Relaxed crystal structures

SrBiTi2O6 (Fm-3m), relaxed in r2SCAN:
{"group": "Fm-3m", "cell": {"a": 7.841}, "sites": [["Sr", "4a", 0, 0, 0], ["Bi", "4b", 0.5, 0.5, 0.5], ["Ti", "8c", 0.25, 0.25, 0.25], ["O", "24d", 0, 0.25, 0.25]]}

Y4BiTiTe4 (I4/m), relaxed in r2SCAN:
{"group": "I4/m", "cell": {"a": 9.716, "c": 6.144}, "sites": [["Ti", "2a", 0, 0, 0], ["Bi", "2b", 0, 0, 0.5], ["Y", "8h", 0.2008, 0.4012, 0], ["Te", "8h", 0.2926, 0.0975, 0]]}

SrBiTiNbO6 (F-43m), relaxed in r2SCAN:
{"group": "F-43m", "cell": {"a": 7.981}, "sites": [["Sr", "4a", 0, 0, 0], ["Bi", "4b", 0.5, 0.5, 0.5], ["Ti", "4c", 0.25, 0.25, 0.25], ["Nb", "4d", 0.75, 0.75, 0.75], ["O", "24g", 0.0016, 0.25, 0.25]]}

BiTiWO6 (F-43m), relaxed in r2SCAN:
{"group": "F-43m", "cell": {"a": 7.738}, "sites": [["Bi", "4b", 0.5, 0.5, 0.5], ["Ti", "4c", 0.25, 0.25, 0.25], ["W", "4d", 0.75, 0.75, 0.75], ["O", "24g", 0.998, 0.25, 0.25]]}

SrBi2Ti2Nb2O12 (P-4m2), relaxed in r2SCAN:
{"group": "P-4m2", "cell": {"a": 5.568, "c": 7.924}, "sites": [["Sr", "1a", 0, 0, 0], ["Bi", "1b", 0.5, 0.5, 0], ["Bi", "1d", 0, 0, 0.5], ["Ti", "2g", 0, 0.5, 0.2453], ["Nb", "2g", 0, 0.5, 0.7369], ["O", "2g", 0, 0.5, 0.0001], ["O", "2g", 0, 0.5, 0.4952], ["O", "8l", 0.2456, 0.2479, 0.2383]]}

La2Bi2Ti2O3 (I4/mmm), relaxed in r2SCAN:
{"group": "I4/mmm", "cell": {"a": 4.122, "c": 21.472}, "sites": [["La", "4e", 0, 0, 0.306], ["Ti", "4c", 0, 0.5, 0], ["Bi", "4e", 0, 0, 0.0982], ["O", "2b", 0, 0, 0.5], ["O", "4d", 0, 0.5, 0.25]]}

Bi2TiNbO7 (C2), relaxed in r2SCAN:
{"group": "C2", "cell": {"a": 10.559, "b": 10.608, "c": 7.45, "beta": 134.49}, "sites": [["Bi", "4c", 0.0465, 0, 0.2878], ["Bi", "4c", 0.2313, 0.2769, 0.2084], ["Ti", "4c", 0.0023, 0.5017, 0.2617], ["Nb", "4c", 0.2465, 0.7456, 0.2395], ["O", "2a", 0, 0.1475, 0], ["O", "2a", 0, 0.4146, 0], ["O", "2a", 0, 0.8362, 0], ["O", "2b", 0, 0.196, 0.5], ["O", "2b", 0, 0.5469, 0.5], ["O", "2b", 0, 0.9004, 0.5], ["O", "4c", 0.1669, 0.6303, 0.982], ["O", "4c", 0.1891, 0.3662, 0.8947], ["O", "4c", 0.2105, 0.6141, 0.4001], ["O", "4c", 0.2183, 0.3746, 0.5085]]}

BiTiWO6 (R3), relaxed in r2SCAN:
{"group": "R3", "cell": {"a": 5.46, "c": 13.527}, "sites": [["Bi", "3a", 0, 0, 0.285], ["Ti", "3a", 0, 0, 0.0068], ["W", "3a", 0, 0, 0.5095], ["O", "9b", 0.4436, -0.0049, 0.254], ["O", "9b", 0.5494, 0.0137, 0.75]]}

CaBiTiNbO6 (R3), relaxed in r2SCAN:
{"group": "R3", "cell": {"a": 5.708, "c": 12.885}, "sites": [["Bi", "3a", 0, 0, 0.278], ["Ca", "3a", 0, 0, 0.7778], ["Ti", "3a", 0, 0, 0.0303], ["Nb", "3a", 0, 0, 0.5164], ["O", "9b", 0.4215, 0.0043, 0.2747], ["O", "9b", 0.5821, -0.0125, 0.7777]]}

CaBiScTiO6 (R3), relaxed in r2SCAN:
{"group": "R3", "cell": {"a": 5.598, "c": 13.886}, "sites": [["Bi", "3a", 0, 0, 0.278], ["Ca", "3a", 0, 0, 0.7898], ["Ti", "3a", 0, 0, 0.0551], ["Sc", "3a", 0, 0, 0.5596], ["O", "9b", 0.4332, 0.0034, 0.3248], ["O", "9b", 0.5725, -0.0302, 0.8261]]}
